Relaxed structures: Ag3AsO4

One point defect at a time was put into Ag3AsO4: O vacancy (site 2 of 4); Ag interstitial. The perfect cell has 32 atoms. Its lattice was held, and the atoms relaxed.

Ag3AsO4 (P-1), relaxed in r2SCAN:
{"group": "P-1", "cell": {"a": 4.986, "b": 5.643, "c": 9.651, "alpha": 86.89, "beta": 75.05, "gamma": 63.79}, "sites": [["Ag", "1a", 0, 0, 0], ["Ag", "1h", 0.5, 0.5, 0.5], ["Ag", "2i", 0.1952, 0.1231, 0.5922], ["Ag", "2i", 0.4103, 0.3772, 0.9077], ["As", "2i", 0.2704, 0.2498, 0.25], ["O", "2i", 0.0178, 0.2178, 0.3972], ["O", "2i", 0.1331, 0.2819, 0.1027], ["O", "2i", 0.3141, 0.5235, 0.2805], ["O", "2i", 0.3818, 0.0238, 0.7804]]}

A neutral O vacancy (site 2 of 4) in Ag3AsO4 (P-1), 32-atom cell, relaxed in r2SCAN:
31
Lattice="5.0633 -2.4936 -0.0301 5.0624 7.4788 -0.0278 0.695 2.4951 9.299" pbc="T T T"
Ag 5.204 2.452 -0.022
Ag 1.957 2.711 0.757
Ag 7.108 5.229 0.869
O 3.8 5.647 0.929
O 3.608 0.835 0.999
O 5.334 -1.099 1.98
O 5.38 3.651 2.095
As 3.971 -0.131 2.334
As 4.053 4.695 2.316
O 2.627 3.79 2.655
O 7.722 6.31 2.679
O 4.322 5.724 3.643
O 4.282 0.857 3.687
Ag 5.911 7.717 3.74
Ag 6.094 2.543 4.11
Ag 2.7 2.556 4.599
Ag 7.946 4.972 4.636
Ag 4.866 -0.178 5.506
Ag 4.82 4.764 5.531
O 6.531 6.711 5.593
O 3.063 1.309 6.514
O 8.138 3.67 6.568
As 6.73 2.633 6.715
As 6.842 7.729 6.911
O 5.49 3.73 7.298
O 5.458 8.676 7.256
O 1.992 4.19 8.171
O 7.245 6.806 8.27
Ag 3.747 2.339 8.383
Ag 8.833 4.679 8.353
Ag 5.715 0.057 9.262

A neutral O vacancy (site 2 of 4) in Ag3AsO4 (P-1), 32-atom cell, relaxed in PBEsol:
31
Lattice="4.9952 -2.4852 -0.037 4.9926 7.4504 -0.0308 0.6739 2.4895 9.2348" pbc="T T T"
Ag 1.932 2.716 0.755
Ag 7.01 5.233 0.841
O 3.746 5.638 0.894
O 3.543 0.824 0.97
O 5.29 -1.114 1.974
O 5.336 3.597 2.043
As 3.906 -0.145 2.321
As 4.007 4.658 2.279
O 2.56 3.759 2.632
O 7.579 6.25 2.669
O 4.286 5.693 3.619
O 4.198 0.877 3.672
Ag 5.823 7.721 3.741
Ag 6.01 2.537 4.086
Ag 2.638 2.592 4.594
Ag 7.823 4.938 4.596
Ag 4.802 -0.162 5.448
Ag 4.75 4.712 5.458
O 6.426 6.688 5.537
O 3.041 1.338 6.47
O 8.059 3.669 6.502
As 6.64 2.614 6.652
As 6.733 7.722 6.862
O 5.384 3.728 7.223
O 5.338 8.68 7.206
O 1.968 4.189 8.154
O 7.129 6.777 8.227
Ag 3.688 2.302 8.341
Ag 8.71 4.647 8.29
Ag 5.626 0.07 9.193
Ag 5.801 4.918 9.186

A neutral Ag interstitial in Ag3AsO4 (P-1), 32-atom cell, relaxed in r2SCAN:
{"group": "P-1", "cell": {"a": 5.644, "b": 9.031, "c": 9.653, "alpha": 104.56, "beta": 93.14, "gamma": 97.88}, "sites": [["Ag", "1a", 0, 0, 0], ["Ag", "2i", 0.1074, 0.6648, 0.0934], ["Ag", "2i", 0.1812, 0.0479, 0.4127], ["Ag", "2i", 0.261, 0.7506, 0.4853], ["Ag", "2i", 0.3232, 0.4613, 0.5823], ["Ag", "2i", 0.3411, 0.4736, 0.8856], ["Ag", "2i", 0.4869, 0.8558, 0.9032], ["As", "2i", 0.1193, 0.3711, 0.2541], ["As", "2i", 0.337, 0.1144, 0.7493], ["O", "2i", 0.0335, 0.5491, 0.2764], ["O", "2i", 0.0362, 0.7535, 0.8942], ["O", "2i", 0.04, 0.097, 0.7756], ["O", "2i", 0.068, 0.309, 0.4034], ["O", "2i", 0.3879, 0.1979, 0.6116], ["O", "2i", 0.4209, 0.3853, 0.2394], ["O", "2i", 0.4408, 0.9428, 0.7117], ["O", "2i", 0.4842, 0.2363, 0.9036]]}

A neutral Ag interstitial in Ag3AsO4 (P-1), 32-atom cell, relaxed in PBEsol:
{"group": "P-1", "cell": {"a": 5.579, "b": 8.969, "c": 9.588, "alpha": 104.57, "beta": 93.39, "gamma": 97.38}, "sites": [["Ag", "1a", 0, 0, 0], ["Ag", "2i", 0.1053, 0.6591, 0.0894], ["Ag", "2i", 0.1784, 0.0443, 0.4131], ["Ag", "2i", 0.2613, 0.7498, 0.4872], ["Ag", "2i", 0.324, 0.4615, 0.5822], ["Ag", "2i", 0.3449, 0.4684, 0.8826], ["Ag", "2i", 0.4876, 0.8572, 0.9051], ["As", "2i", 0.1226, 0.3727, 0.2542], ["As", "2i", 0.337, 0.1116, 0.7481], ["O", "2i", 0.0354, 0.0973, 0.7774], ["O", "2i", 0.0372, 0.7533, 0.8964], ["O", "2i", 0.0388, 0.5552, 0.2774], ["O", "2i", 0.071, 0.3092, 0.4056], ["O", "2i", 0.3881, 0.1951, 0.6074], ["O", "2i", 0.4301, 0.3838, 0.2387], ["O", "2i", 0.4439, 0.9372, 0.7109], ["O", "2i", 0.4895, 0.2356, 0.9039]]}
